Relaxed structures from a DFT study of As on C's site in B4C (Cm)

They can include metastable forms and reference structures, such as a clean host or a free molecule. Learned potentials proposed many of the starting structures, and made any amorphous part.

A periodic cell (AsB252C62, charge +1), relaxed in r2SCAN:
315
Lattice="1.4589 0 13.2618 -10.6971 -8.391 -4.4211 10.6971 -8.391 4.4211" pbc="T T T"
B -8.258 -9.296 -3.16
B -8.258 -7.486 -3.16
B -5.371 -9.764 -2.158
B -5.37 -7.018 -2.158
B -8.792 -8.391 -1.737
B -4.5 -11.185 -1.634
B -4.5 -5.597 -1.634
B -6.299 -11.182 -1.529
B -6.299 -5.6 -1.529
C -5.248 -8.391 -1.329
B -2.212 -11.183 -0.852
B -2.212 -5.599 -0.852
B -6.586 -8.391 -0.842
C -7.941 -8.391 -0.365
C -3.55 -11.187 -0.346
C -3.55 -5.595 -0.345
C -2.638 -13.982 -0.029
B -4.373 -8.391 -0.009
C -2.641 -8.391 -0.031
C -2.638 -2.8 -0.029
B 0.925 -15.334 0.433
B 0.926 -1.449 0.433
B 0.873 -12.621 0.516
B -3.5 -12.545 0.518
B -7.892 -9.752 0.516
B -3.501 -9.827 0.517
B 0.871 -9.752 0.525
B -7.892 -7.03 0.516
B -3.502 -6.955 0.517
B 0.871 -7.031 0.525
B -3.5 -4.237 0.518
B 0.873 -4.161 0.516
B -0.526 -15.851 1.307
B -1.977 -14.883 1.327
B -1.99 -13.081 1.338
B 2.383 -12.092 1.342
B -6.372 -10.285 1.333
B 2.38 -10.29 1.346
B -1.993 -9.291 1.338
B -1.994 -7.491 1.338
B -6.372 -6.497 1.333
B 2.38 -6.492 1.346
B 2.382 -4.69 1.342
B -1.99 -3.701 1.338
B -1.978 -1.899 1.327
B -0.526 -0.931 1.307
B -0.571 -12.096 1.427
B -0.572 -10.28 1.431
B -4.946 -9.3 1.422
B -4.947 -7.483 1.422
B -0.572 -6.503 1.431
B -0.572 -4.687 1.427
B 1.021 -15.334 2.163
B 1.021 -1.448 2.164
B -3.427 -12.559 2.267
B 0.94 -12.613 2.269
B 5.322 -12.566 2.271
B -7.8 -9.769 2.272
B -3.43 -9.813 2.265
B 0.945 -9.766 2.273
B 5.319 -9.814 2.282
B -7.8 -7.013 2.272
B -3.43 -6.969 2.265
B 0.946 -7.016 2.273
B 5.318 -6.968 2.282
B -3.427 -4.223 2.268
B 0.939 -4.169 2.269
B 5.322 -4.216 2.271
B -2.549 -13.979 2.785
B 1.82 -11.191 2.789
B -2.555 -8.391 2.783
B 6.198 -8.391 2.797
B 1.82 -5.591 2.789
B -2.549 -2.803 2.784
B 0.023 -11.188 2.903
B -4.35 -8.391 2.89
B 4.4 -8.391 2.913
B 0.023 -5.595 2.903
C 1.06 -14.015 3.077
C -3.294 -11.186 3.092
C 5.453 -11.192 3.1
C -7.686 -8.391 3.093
C 1.078 -8.391 3.099
C -3.294 -5.596 3.092
C 5.453 -5.59 3.1
C 1.06 -2.768 3.077
B 8.494 -8.391 3.55
B -0.283 -13.946 3.565
B -4.636 -11.189 3.567
B 4.109 -11.188 3.572
B -9.019 -8.391 3.602
B -0.266 -8.391 3.571
B -4.636 -5.593 3.567
B 4.109 -5.594 3.572
B -0.283 -2.836 3.565
C -1.62 -13.947 4.097
C -5.975 -11.194 4.071
C 2.77 -11.188 4.077
C -1.606 -8.391 4.073
C 7.161 -8.391 4.078
C -5.975 -5.588 4.071
C 2.77 -5.595 4.077
C -1.62 -2.835 4.097
B 1.932 -13.988 4.415
C 3.669 -13.988 4.385
B -2.434 -11.174 4.418
C -0.697 -11.18 4.396
B 6.325 -11.19 4.417
B -6.801 -8.391 4.404
C -5.069 -8.391 4.376
B 1.948 -8.391 4.419
C 3.681 -8.391 4.4
B -2.434 -5.608 4.418
C -0.697 -5.602 4.396
B 6.325 -5.592 4.417
B 1.932 -2.795 4.415
C 3.669 -2.794 4.385
B -1.559 -12.591 4.949
B 2.818 -12.548 4.935
B -5.924 -9.829 4.925
B 2.82 -9.828 4.944
B 7.202 -9.752 4.94
B -1.555 -9.745 4.941
B -5.925 -6.954 4.925
B -1.555 -7.037 4.941
B 2.82 -6.954 4.944
B 7.202 -7.031 4.94
B -1.559 -4.192 4.949
B 2.818 -4.234 4.936
B -4.416 -9.289 5.744
B -4.416 -7.493 5.744
B 4.329 -13.085 5.755
B -0.047 -12.079 5.768
B 5.755 -12.1 5.846
B -2.999 -10.271 5.848
B -0.046 -10.281 5.762
B 5.757 -10.282 5.849
B -7.368 -9.304 5.832
B 4.331 -9.292 5.766
B -7.369 -7.479 5.832
B 4.331 -7.49 5.766
B -2.998 -6.512 5.848
B -0.046 -6.5 5.762
B 5.757 -6.501 5.849
B -0.047 -4.703 5.768
B 5.754 -4.683 5.846
B 1.378 -3.719 5.85
B 4.329 -3.697 5.755
B -0.037 -15.791 5.945
B 1.388 -14.862 5.894
B 1.378 -13.063 5.85
B -3.004 -12.086 5.855
B 1.377 -9.299 5.851
B 1.376 -7.483 5.851
B -3.004 -4.697 5.855
B 1.388 -1.921 5.894
B -0.037 -0.991 5.945
B -1.487 -12.597 6.696
B 2.899 -12.555 6.687
B -5.846 -9.814 6.67
B -1.482 -9.759 6.69
B 2.892 -9.813 6.692
B 7.277 -9.768 6.69
B -5.846 -6.968 6.67
B -1.482 -7.023 6.69
B 2.891 -6.969 6.692
B 7.277 -7.014 6.69
B -1.487 -4.185 6.696
B 2.9 -4.227 6.687
B 10.878 -8.391 6.991
B 3.775 -13.98 7.204
B -0.607 -11.179 7.21
B -4.972 -8.391 7.188
B 3.758 -8.391 7.212
B -0.607 -5.603 7.21
B 3.775 -2.802 7.204
B 1.985 -13.968 7.329
B -2.403 -11.181 7.321
B 6.349 -11.189 7.321
B -6.758 -8.391 7.277
B 1.967 -8.391 7.322
B -2.403 -5.602 7.321
B 6.349 -5.594 7.321
B 1.985 -2.814 7.329
C -1.38 -13.955 7.547
C -5.707 -11.181 7.504
C 3.023 -11.186 7.517
C -1.346 -8.391 7.517
C 7.348 -8.391 7.514
C -5.707 -5.601 7.504
C 3.023 -5.596 7.517
C -1.38 -2.827 7.547
B 1.68 -11.181 7.994
B -2.69 -8.391 7.984
B 5.999 -8.391 7.972
B 1.68 -5.601 7.994
C 0.34 -11.182 8.498
C -4.03 -8.391 8.485
C 4.686 -8.391 8.519
C 0.34 -5.6 8.498
B -9.198 -8.391 8.75
C -7.465 -8.391 8.741
As 10.13 -8.391 8.705
B -0.488 -13.973 8.847
C 1.247 -13.975 8.81
B -4.842 -11.19 8.825
C -3.116 -11.188 8.812
B 3.889 -11.188 8.839
C 5.624 -11.184 8.819
B -0.483 -8.391 8.839
C 1.249 -8.391 8.816
B -4.842 -5.593 8.825
C -3.117 -5.594 8.812
B 3.889 -5.595 8.839
C 5.624 -5.598 8.819
B -0.488 -2.81 8.847
C 1.247 -2.807 8.81
B 8.103 -8.391 8.899
B 0.388 -15.409 9.369
B -3.987 -12.625 9.366
B 4.765 -12.623 9.36
B 0.386 -12.539 9.362
B 9.024 -9.937 9.448
B -3.971 -9.752 9.351
B 0.39 -9.825 9.364
B 4.751 -9.754 9.373
B -3.971 -7.03 9.351
B 0.39 -6.958 9.364
B 4.751 -7.029 9.373
B 9.024 -6.846 9.447
B -3.987 -4.158 9.366
B 0.386 -4.243 9.362
B 4.765 -4.16 9.36
B 0.388 -1.374 9.368
B 1.901 -14.877 10.174
B 1.894 -13.079 10.172
B -2.476 -12.087 10.183
B 6.271 -12.09 10.188
B -5.406 -10.283 10.243
B -2.472 -10.287 10.182
B 6.244 -10.294 10.206
B 1.896 -9.291 10.185
B 1.896 -7.491 10.185
B -5.406 -6.5 10.243
B -2.472 -6.495 10.182
B 6.244 -6.488 10.206
B -2.477 -4.695 10.184
B 6.271 -4.692 10.188
B 1.895 -3.703 10.173
B 1.901 -1.905 10.174
B -1.058 -14.886 10.274
B -1.054 -13.069 10.278
B 3.317 -12.1 10.268
B 3.311 -10.285 10.276
B -1.053 -9.3 10.271
B 7.642 -9.306 10.328
B -1.053 -7.483 10.271
B 7.641 -7.477 10.328
B 3.311 -6.497 10.276
B 3.317 -4.682 10.268
B -1.054 -3.713 10.278
B -1.058 -1.897 10.274
B 0.462 -15.397 11.101
B 0.463 -12.555 11.11
B 4.834 -12.614 11.109
B 0.461 -9.812 11.113
B 4.818 -9.768 11.124
B 0.461 -6.97 11.112
B 4.818 -7.014 11.124
B 0.463 -4.227 11.11
B 4.834 -4.168 11.109
B 0.461 -1.385 11.1
B 9.17 -9.834 11.174
B 9.17 -6.947 11.174
B 1.339 -13.974 11.615
B 5.695 -11.193 11.64
B 1.335 -8.391 11.631
B 5.695 -5.59 11.64
B 1.339 -2.808 11.615
B -0.456 -13.98 11.743
B 3.904 -11.194 11.746
B -0.461 -8.391 11.742
B 10.067 -8.391 11.7
B 3.904 -5.589 11.746
B -0.456 -2.803 11.743
B 8.264 -8.391 11.793
C 0.591 -11.185 11.938
C 4.957 -8.391 11.948
C 0.591 -5.597 11.938
B 3.644 -13.958 12.376
B 3.614 -8.391 12.423
B 3.644 -2.824 12.376
B 7.979 -11.213 12.454
B 7.979 -5.568 12.454
C 2.306 -13.958 12.881
C 6.637 -11.184 12.932
C 2.277 -8.391 12.926
C 6.637 -5.598 12.932
C 2.306 -2.825 12.881
C 11.036 -8.391 12.958
C 3.188 -11.189 13.238
C 3.188 -5.593 13.238
B 1.458 -11.185 13.259
B 5.822 -8.391 13.274
C 7.552 -8.391 13.262
B 1.458 -5.598 13.259
B 6.696 -9.828 13.799
B 6.696 -6.955 13.799
B 8.213 -9.294 14.614
B 8.213 -7.488 14.614
B 5.267 -13.08 14.685
B 5.258 -9.3 14.707
B 5.257 -7.483 14.707
B 5.267 -3.702 14.685
C 11.29 -8.391 16.315

A periodic cell (AsB252C62, charge -1), relaxed in r2SCAN:
315
Lattice="1.4589 0 13.2618 -10.6971 -8.391 -4.4211 10.6971 -8.391 4.4211" pbc="T T T"
B -8.268 -9.293 -3.139
B -8.268 -7.484 -3.14
B -5.373 -9.764 -2.159
B -5.373 -7.017 -2.157
B -8.799 -8.386 -1.711
B -4.502 -11.186 -1.64
B -4.5 -5.595 -1.635
B -6.302 -11.186 -1.53
B -6.297 -5.594 -1.53
C -5.247 -8.39 -1.33
B -2.215 -11.191 -0.855
B -2.211 -5.588 -0.852
B -6.583 -8.397 -0.831
C -3.554 -11.182 -0.352
C -7.93 -8.39 -0.347
C -3.549 -5.59 -0.346
C -2.644 -13.975 -0.035
B -0.005 -11.189 0.003
B -4.37 -8.387 -0.011
C -2.638 -8.392 -0.031
B -0.002 -5.598 0.007
C -2.635 -2.798 -0.023
B 0.914 -15.336 0.459
B 0.867 -12.628 0.527
B -3.509 -12.54 0.512
B -7.898 -9.758 0.53
B -3.504 -9.825 0.516
B 0.866 -9.754 0.531
B -7.845 -7.014 0.531
B -3.49 -6.954 0.515
B 0.869 -7.032 0.532
B -3.497 -4.231 0.523
B 0.873 -4.16 0.526
B 0.913 -1.444 0.464
B -0.533 -15.855 1.349
B -1.985 -14.875 1.331
B -2.002 -13.074 1.331
B -6.376 -10.286 1.334
B -1.996 -9.292 1.34
B -1.99 -7.493 1.341
B -6.323 -6.464 1.329
B 2.38 -4.691 1.348
B -1.989 -3.696 1.347
B -1.98 -1.896 1.337
B -0.578 -12.096 1.432
B 2.374 -12.097 1.353
B -0.577 -10.282 1.435
B 2.373 -10.293 1.353
B -4.95 -9.293 1.419
B -4.929 -7.472 1.416
B -0.571 -6.503 1.438
B 2.377 -6.493 1.352
B -0.572 -4.686 1.435
B -0.534 -0.922 1.352
B 1.007 -15.339 2.191
B 1.009 -1.439 2.199
B -3.443 -12.552 2.259
B 0.928 -12.621 2.286
B 5.322 -12.563 2.269
B -7.794 -9.751 2.278
B -3.437 -9.809 2.265
B 0.939 -9.769 2.279
B 5.313 -9.814 2.285
B -7.69 -7.005 2.277
B -3.423 -6.966 2.265
B 0.943 -7.015 2.28
B 5.316 -6.969 2.279
B -3.426 -4.214 2.272
B 0.939 -4.166 2.279
B 5.323 -4.218 2.263
B -2.568 -13.962 2.769
B 1.812 -11.194 2.797
B -2.56 -8.39 2.785
B 6.193 -8.391 2.796
B 1.819 -5.591 2.795
B -2.549 -2.792 2.792
B 0.015 -11.191 2.907
B -4.361 -8.386 2.891
B 4.395 -8.39 2.916
B 0.023 -5.591 2.909
C 1.032 -14.016 3.11
C -3.306 -11.18 3.092
C 5.451 -11.194 3.103
C -7.738 -8.372 3.076
C 1.074 -8.392 3.105
B -9.257 -8.284 3.133
C -3.289 -5.593 3.09
C 5.45 -5.588 3.092
C 1.055 -2.776 3.093
B -0.32 -13.994 3.618
B -4.646 -11.187 3.576
B 4.11 -11.189 3.585
B -0.27 -8.39 3.577
B 8.49 -8.389 3.553
B -4.624 -5.588 3.584
B 4.11 -5.598 3.574
B -0.286 -2.774 3.601
C -1.678 -13.924 4.085
C -5.982 -11.192 4.08
C 2.767 -11.181 4.08
C -1.61 -8.389 4.076
C 7.155 -8.387 4.076
C -5.958 -5.585 4.089
C 2.772 -5.602 4.08
C -1.625 -2.805 4.106
B 1.936 -13.986 4.431
C 3.679 -13.977 4.38
B -2.443 -11.17 4.42
C -0.704 -11.178 4.397
B 6.331 -11.186 4.417
B -6.89 -8.394 4.393
C -5.099 -8.389 4.373
B 1.946 -8.392 4.426
C 3.679 -8.39 4.405
B -2.431 -5.598 4.42
C -0.698 -5.597 4.401
B 6.32 -5.587 4.411
B 1.929 -2.804 4.428
C 3.666 -2.798 4.387
B -1.574 -12.589 4.943
B 2.829 -12.543 4.94
B -5.946 -9.814 4.922
B 2.821 -9.826 4.95
B -1.561 -9.744 4.944
B 7.204 -9.748 4.941
B -5.947 -6.967 4.923
B -1.56 -7.033 4.943
B 2.82 -6.957 4.95
B 7.198 -7.023 4.935
B 2.823 -4.242 4.942
B -1.559 -4.169 4.952
B 4.348 -13.062 5.749
B -4.431 -9.285 5.745
B -4.432 -7.495 5.744
B -0.049 -12.086 5.766
B 5.761 -12.085 5.843
B -0.05 -10.284 5.763
B 5.759 -10.279 5.846
B -7.388 -9.305 5.838
B 4.334 -9.29 5.77
B -7.389 -7.481 5.838
B 4.332 -7.489 5.77
B -3.006 -6.51 5.846
B -0.051 -6.502 5.767
B 5.751 -6.494 5.842
B -0.048 -4.705 5.772
B 5.747 -4.678 5.838
B 4.328 -3.697 5.756
B 1.475 -14.861 5.936
B 1.392 -13.067 5.859
B -3.01 -12.085 5.859
B -3.007 -10.268 5.85
B 1.376 -9.3 5.856
B 1.375 -7.485 5.857
B -3.006 -4.692 5.858
B 1.391 -3.743 5.861
B 1.38 -1.967 5.915
B -0.039 -1.049 6.003
B 0.407 -16.096 6.268
B -1.485 -12.607 6.692
B 2.913 -12.549 6.694
B -5.859 -9.811 6.669
B -1.486 -9.762 6.692
B 2.896 -9.809 6.698
B 7.269 -9.761 6.686
B -5.86 -6.971 6.67
B -1.489 -7.023 6.692
B 2.894 -6.972 6.699
B 7.266 -7.008 6.678
B -1.489 -4.184 6.701
B 2.906 -4.231 6.695
B 10.858 -8.392 7.078
B 3.825 -13.963 7.2
B -0.611 -11.185 7.208
B -4.985 -8.39 7.19
B 3.773 -8.391 7.222
B -0.613 -5.604 7.213
B 3.775 -2.797 7.206
B 2.038 -13.963 7.342
B -2.405 -11.187 7.321
B 6.347 -11.181 7.323
B -6.773 -8.392 7.285
B 1.972 -8.392 7.327
B -2.408 -5.603 7.32
B 6.335 -5.592 7.312
B 1.992 -2.817 7.342
C -1.345 -13.981 7.51
C -5.717 -11.179 7.506
C 3.024 -11.18 7.522
C -1.351 -8.393 7.52
C 7.339 -8.383 7.475
C -5.719 -5.604 7.509
C 3.021 -5.6 7.523
C -1.383 -2.841 7.561
B 1.679 -11.194 7.991
B -2.697 -8.393 7.981
B 1.676 -5.591 7.995
B 6.049 -8.397 8.07
C 0.34 -11.187 8.497
C -4.035 -8.391 8.485
C 4.691 -8.393 8.534
C 0.338 -5.601 8.503
B -0.479 -13.987 8.835
C 1.265 -13.992 8.817
B -4.848 -11.192 8.825
C -3.12 -11.191 8.809
B 3.882 -11.188 8.849
C 5.614 -11.183 8.825
B -9.209 -8.39 8.782
C -7.473 -8.39 8.762
B -0.484 -8.393 8.841
C 1.249 -8.393 8.819
B -4.851 -5.593 8.828
C -3.123 -5.593 8.811
B 3.881 -5.596 8.849
C 5.611 -5.597 8.82
C 1.25 -2.806 8.825
B 8.047 -8.378 8.896
As 10.209 -8.212 8.87
B -0.484 -2.809 8.86
B 0.387 -15.444 9.367
B -3.98 -12.632 9.354
B 0.39 -12.552 9.359
B 4.764 -12.621 9.369
B 9.044 -9.862 9.432
B -3.977 -9.754 9.35
B 0.388 -9.83 9.364
B 4.735 -9.754 9.385
B -3.977 -7.03 9.352
B 0.388 -6.958 9.367
B 4.733 -7.032 9.383
B 8.885 -6.858 9.398
B -3.99 -4.155 9.364
B 0.385 -4.242 9.372
B 4.756 -4.158 9.366
B 0.398 -1.362 9.381
B 1.892 -14.886 10.18
B 1.892 -13.088 10.181
B -2.475 -12.088 10.177
B 6.265 -12.089 10.197
B -5.412 -10.284 10.247
B -2.477 -10.288 10.178
B 6.236 -10.299 10.207
B 1.892 -9.294 10.189
B 1.891 -7.492 10.19
B -5.411 -6.499 10.249
B -2.476 -6.495 10.181
B 6.225 -6.489 10.207
B -2.478 -4.695 10.182
B 6.262 -4.692 10.19
B 1.891 -3.704 10.187
B 1.895 -1.908 10.185
B -1.059 -14.889 10.268
B -1.054 -13.074 10.267
B 3.311 -12.105 10.276
B 3.302 -10.291 10.284
B -1.056 -9.302 10.272
B 7.608 -9.297 10.305
B -1.056 -7.484 10.273
B 7.587 -7.5 10.309
B 3.302 -6.495 10.285
B 3.31 -4.683 10.279
B -1.054 -3.716 10.287
B -1.056 -1.901 10.283
B 0.455 -15.402 11.105
B 0.458 -12.56 11.109
B 4.827 -12.615 11.116
B 0.457 -9.815 11.114
B 4.811 -9.771 11.13
B 0.457 -6.973 11.116
B 4.807 -7.011 11.132
B 9.293 -6.976 11.087
B 0.46 -4.23 11.121
B 4.829 -4.168 11.114
B 0.459 -1.391 11.115
B 9.157 -9.838 11.181
B 1.33 -13.98 11.62
B 5.689 -11.193 11.645
B 1.331 -8.394 11.634
B 5.697 -5.59 11.643
B 1.335 -2.81 11.629
B -0.463 -13.98 11.738
B -0.462 -8.394 11.742
B 3.899 -11.198 11.754
B 8.223 -8.384 11.773
B 9.967 -8.434 11.803
B 3.902 -5.587 11.755
B -0.457 -2.807 11.753
C 0.589 -11.188 11.941
C 0.593 -5.604 11.946
C 4.947 -8.392 11.953
B 3.629 -13.97 12.378
B 7.975 -11.188 12.445
B 3.608 -8.393 12.428
B 8.009 -5.645 12.398
B 3.634 -2.811 12.382
C 2.295 -13.964 12.894
C 6.633 -11.181 12.934
C 2.27 -8.393 12.932
C 6.667 -5.605 12.919
C 2.3 -2.819 12.901
C 11.013 -8.418 13
C 3.183 -11.193 13.247
C 3.186 -5.594 13.246
B 5.812 -8.392 13.281
C 7.535 -8.393 13.256
B 6.689 -9.825 13.802
B 6.693 -6.959 13.796
B 8.209 -9.297 14.615
B 8.209 -7.493 14.61
B 5.265 -13.079 14.687
B 5.251 -9.3 14.712
B 5.253 -7.483 14.71
B 5.269 -3.707 14.681
C 11.29 -8.394 16.337

A periodic cell (AsB252C62, atomic moments summing to 0.6 μB), relaxed in r2SCAN:
315
Lattice="1.4589 0 13.2618 -10.6971 -8.391 -4.4211 10.6971 -8.391 4.4211" pbc="T T T"
B -8.248 -9.284 -3.183
B -8.249 -7.473 -3.174
B -5.37 -9.761 -2.163
B -5.368 -7.015 -2.16
B -8.786 -8.384 -1.752
B -4.502 -11.183 -1.636
B -4.498 -5.594 -1.633
B -6.304 -11.178 -1.534
B -6.298 -5.598 -1.531
C -5.248 -8.389 -1.333
B -2.214 -11.183 -0.853
B -6.588 -8.394 -0.845
B -2.209 -5.593 -0.845
C -7.941 -8.391 -0.371
C -3.552 -11.187 -0.347
C -3.549 -5.591 -0.343
C -2.638 -13.98 -0.03
B -0.003 -11.182 -0.002
B -4.375 -8.39 -0.012
C -2.643 -8.389 -0.032
B 0 -5.592 0.002
C -2.633 -2.799 -0.021
B 0.94 -15.325 0.415
B 0.938 -1.44 0.422
B 0.873 -12.617 0.513
B -3.5 -12.546 0.519
B -7.905 -9.755 0.512
B -3.503 -9.826 0.515
B 0.869 -9.748 0.525
B -7.896 -7.033 0.51
B -3.502 -6.953 0.517
B 0.87 -7.026 0.527
B -3.496 -4.232 0.525
B 0.874 -4.156 0.523
B -0.514 -15.838 1.294
B -1.972 -14.881 1.323
B -1.989 -13.08 1.34
B 2.382 -12.089 1.339
B -6.38 -10.284 1.328
B 2.378 -10.286 1.346
B -1.995 -9.29 1.336
B -1.994 -7.488 1.337
B -6.376 -6.498 1.33
B 2.377 -6.487 1.347
B 2.376 -4.684 1.345
B -1.965 -1.895 1.339
B -0.506 -0.919 1.296
B -0.571 -12.094 1.426
B -0.574 -10.278 1.431
B -4.95 -9.3 1.418
B -4.948 -7.482 1.42
B -0.572 -6.497 1.433
B -0.568 -4.682 1.433
B -1.983 -3.698 1.35
B 1.037 -15.319 2.142
B 1.051 -1.442 2.141
B -3.426 -12.562 2.268
B 0.94 -12.611 2.267
B 5.323 -12.563 2.272
B -7.807 -9.771 2.268
B -3.431 -9.813 2.262
B 0.944 -9.763 2.273
B 5.317 -9.811 2.286
B -7.807 -7.016 2.265
B -3.431 -6.968 2.264
B 0.942 -7.007 2.276
B 5.315 -6.965 2.288
B -3.423 -4.218 2.274
B 5.32 -4.213 2.269
B 0.934 -4.147 2.28
B -2.544 -13.985 2.788
B 1.819 -11.189 2.787
B -2.556 -8.391 2.781
B 6.198 -8.389 2.801
B 1.815 -5.581 2.788
B -2.539 -2.801 2.807
B 0.023 -11.19 2.901
B -4.352 -8.392 2.886
B 4.398 -8.388 2.917
B 0.021 -5.578 2.905
C 1.062 -14.009 3.069
C -3.294 -11.186 3.091
C 5.455 -11.191 3.103
C -7.691 -8.392 3.089
C 1.078 -8.387 3.099
C -3.296 -5.598 3.094
C 5.449 -5.585 3.102
C 1.032 -2.759 3.061
B -0.278 -13.992 3.574
B -4.637 -11.192 3.563
B 4.111 -11.187 3.575
B -9.027 -8.392 3.591
B -0.267 -8.383 3.569
B 8.498 -8.392 3.554
B -4.638 -5.587 3.565
B 4.105 -5.589 3.574
B -0.309 -2.488 3.619
C -1.615 -13.971 4.099
C -5.975 -11.195 4.067
C 2.77 -11.187 4.075
C -1.606 -8.393 4.07
C 7.164 -8.392 4.08
C -5.977 -5.586 4.067
C 2.767 -5.594 4.077
C -1.649 -2.844 4.141
B 1.93 -13.989 4.408
C 3.668 -13.988 4.382
B -2.43 -11.182 4.415
C -0.696 -11.186 4.392
B 6.329 -11.188 4.422
B -6.803 -8.39 4.399
C -5.069 -8.391 4.371
B 1.947 -8.39 4.419
C 3.68 -8.39 4.402
B -2.435 -5.611 4.423
C -0.698 -5.595 4.396
B 6.325 -5.592 4.418
B 1.905 -2.789 4.397
C 3.659 -2.79 4.38
B -1.556 -12.607 4.944
B 2.817 -12.55 4.933
B -5.925 -9.828 4.92
B 2.821 -9.828 4.944
B 7.209 -9.752 4.947
B -1.553 -9.749 4.936
B -5.923 -6.953 4.918
B -1.555 -7.037 4.94
B 2.819 -6.952 4.944
B 7.205 -7.031 4.942
B -1.563 -4.192 4.942
B 2.809 -4.227 4.929
B -4.415 -9.291 5.739
B -4.414 -7.495 5.738
B 1.375 -13.069 5.844
B 4.328 -13.085 5.754
B -0.047 -12.083 5.762
B 5.756 -12.097 5.85
B -2.996 -10.275 5.843
B -0.045 -10.285 5.758
B -7.368 -9.302 5.828
B 1.377 -9.3 5.85
B 4.333 -9.292 5.767
B -7.367 -7.475 5.825
B 4.331 -7.49 5.767
B -2.997 -6.518 5.849
B -0.047 -6.501 5.762
B -0.052 -4.705 5.765
B 5.753 -4.683 5.845
B 1.371 -3.723 5.846
B 4.324 -3.696 5.751
B -0.066 -15.811 5.898
B 1.373 -14.876 5.88
B -3.001 -12.091 5.851
B 5.76 -10.28 5.853
B 1.375 -7.484 5.851
B 5.759 -6.502 5.85
B -3.005 -4.703 5.859
B 1.373 -1.929 5.904
B -0.056 -1.002 5.987
B -1.485 -12.602 6.692
B 2.895 -12.558 6.684
B -5.845 -9.813 6.665
B -1.48 -9.763 6.686
B 2.892 -9.814 6.692
B 7.281 -9.768 6.696
B -5.841 -6.966 6.662
B -1.482 -7.027 6.689
B 2.891 -6.97 6.692
B 7.281 -7.018 6.693
B -1.489 -4.191 6.695
B 2.897 -4.227 6.682
B 10.896 -8.36 6.97
B 3.77 -13.983 7.2
B -0.607 -11.182 7.204
B -4.969 -8.39 7.182
B 3.76 -8.392 7.213
B -0.609 -5.606 7.208
B 3.772 -2.803 7.2
B 1.977 -13.975 7.321
B -2.4 -11.184 7.316
B 6.352 -11.185 7.325
B -6.753 -8.385 7.267
B 1.967 -8.393 7.322
B -2.402 -5.606 7.321
B 6.351 -5.596 7.321
B 1.983 -2.819 7.327
C -1.376 -13.957 7.543
C -5.705 -11.179 7.5
C 3.022 -11.189 7.515
C -1.343 -8.397 7.515
C 7.35 -8.392 7.523
C -5.702 -5.602 7.501
C 3.023 -5.596 7.515
C -1.387 -2.839 7.561
B 1.678 -11.183 7.991
B -2.688 -8.387 7.976
B 6.006 -8.394 7.983
B 1.678 -5.596 7.988
C 0.339 -11.181 8.496
C -4.027 -8.388 8.48
C 4.687 -8.392 8.52
C 0.34 -5.6 8.498
As 10.143 -8.559 8.669
B -9.19 -8.383 8.74
C -7.453 -8.376 8.724
B -0.49 -13.972 8.845
C 1.244 -13.976 8.806
B -4.839 -11.189 8.821
C -3.114 -11.19 8.808
B 3.888 -11.188 8.839
C 5.623 -11.181 8.824
B -0.482 -8.391 8.839
C 1.249 -8.391 8.816
B -4.837 -5.589 8.823
C -3.113 -5.591 8.812
B 3.889 -5.595 8.838
C 5.624 -5.598 8.818
C 1.246 -2.808 8.81
B 8.128 -8.41 8.909
B -0.49 -2.811 8.851
B -3.966 -9.751 9.345
B -3.967 -7.027 9.349
B 0.386 -15.407 9.368
B -3.987 -12.625 9.363
B 4.763 -12.621 9.361
B 0.383 -12.539 9.358
B 0.388 -9.825 9.363
B 4.745 -9.753 9.377
B 0.391 -6.957 9.363
B 4.752 -7.029 9.373
B -3.985 -4.153 9.367
B 0.385 -4.243 9.364
B 4.765 -4.16 9.358
B 0.387 -1.372 9.367
B 8.906 -9.984 9.507
B 9.056 -6.884 9.453
B 1.9 -14.874 10.17
B 1.892 -13.077 10.167
B -2.477 -12.086 10.181
B 6.269 -12.089 10.193
B -5.402 -10.277 10.233
B -2.471 -10.286 10.179
B 6.23 -10.289 10.221
B 1.893 -9.291 10.185
B 1.896 -7.49 10.185
B -5.4 -6.494 10.238
B -2.47 -6.492 10.182
B 6.249 -6.487 10.202
B -2.474 -4.692 10.185
B 6.271 -4.692 10.186
B 1.895 -3.702 10.172
B 1.901 -1.904 10.172
B -1.06 -14.883 10.274
B -1.056 -13.067 10.276
B 3.313 -12.1 10.267
B 3.304 -10.286 10.276
B -1.053 -9.298 10.271
B -1.052 -7.481 10.27
B 7.653 -7.462 10.323
B 3.312 -6.497 10.276
B 3.317 -4.682 10.267
B -1.052 -3.712 10.284
B -1.059 -1.895 10.277
B 7.61 -9.293 10.37
B 0.461 -15.393 11.098
B 0.461 -12.553 11.106
B 4.831 -12.614 11.11
B 0.459 -9.81 11.112
B 4.805 -9.768 11.13
B 0.461 -6.968 11.112
B 4.821 -7.013 11.123
B 0.464 -4.225 11.113
B 4.835 -4.168 11.107
B 0.462 -1.383 11.099
B 9.142 -9.834 11.199
B 9.161 -6.955 11.175
B 1.339 -13.97 11.61
B 5.687 -11.191 11.645
B 1.334 -8.39 11.631
B 5.698 -5.59 11.639
B 1.342 -2.806 11.615
B -0.456 -13.977 11.741
B 3.897 -11.194 11.748
B -0.462 -8.389 11.74
B 10.066 -8.388 11.699
B 3.905 -5.588 11.747
B -0.453 -2.801 11.748
B 8.251 -8.382 11.808
C 0.589 -11.183 11.937
C 0.592 -5.596 11.94
C 4.953 -8.389 11.952
B 3.648 -13.956 12.37
B 3.611 -8.384 12.428
B 7.982 -5.59 12.442
B 3.646 -2.823 12.378
B 7.973 -11.207 12.456
C 2.309 -13.945 12.869
C 6.63 -11.178 12.936
C 2.273 -8.389 12.927
C 6.641 -5.599 12.932
C 2.309 -2.823 12.877
C 11.034 -8.388 12.961
C 3.185 -11.185 13.238
C 3.19 -5.592 13.239
B 5.819 -8.387 13.279
C 7.546 -8.381 13.271
B 6.692 -9.823 13.804
B 6.69 -6.951 13.806
B 8.21 -9.291 14.617
B 8.208 -7.484 14.62
B 5.269 -13.077 14.683
B 5.255 -9.296 14.711
B 5.253 -7.479 14.712
B 5.266 -3.699 14.681
C 11.291 -8.387 16.309
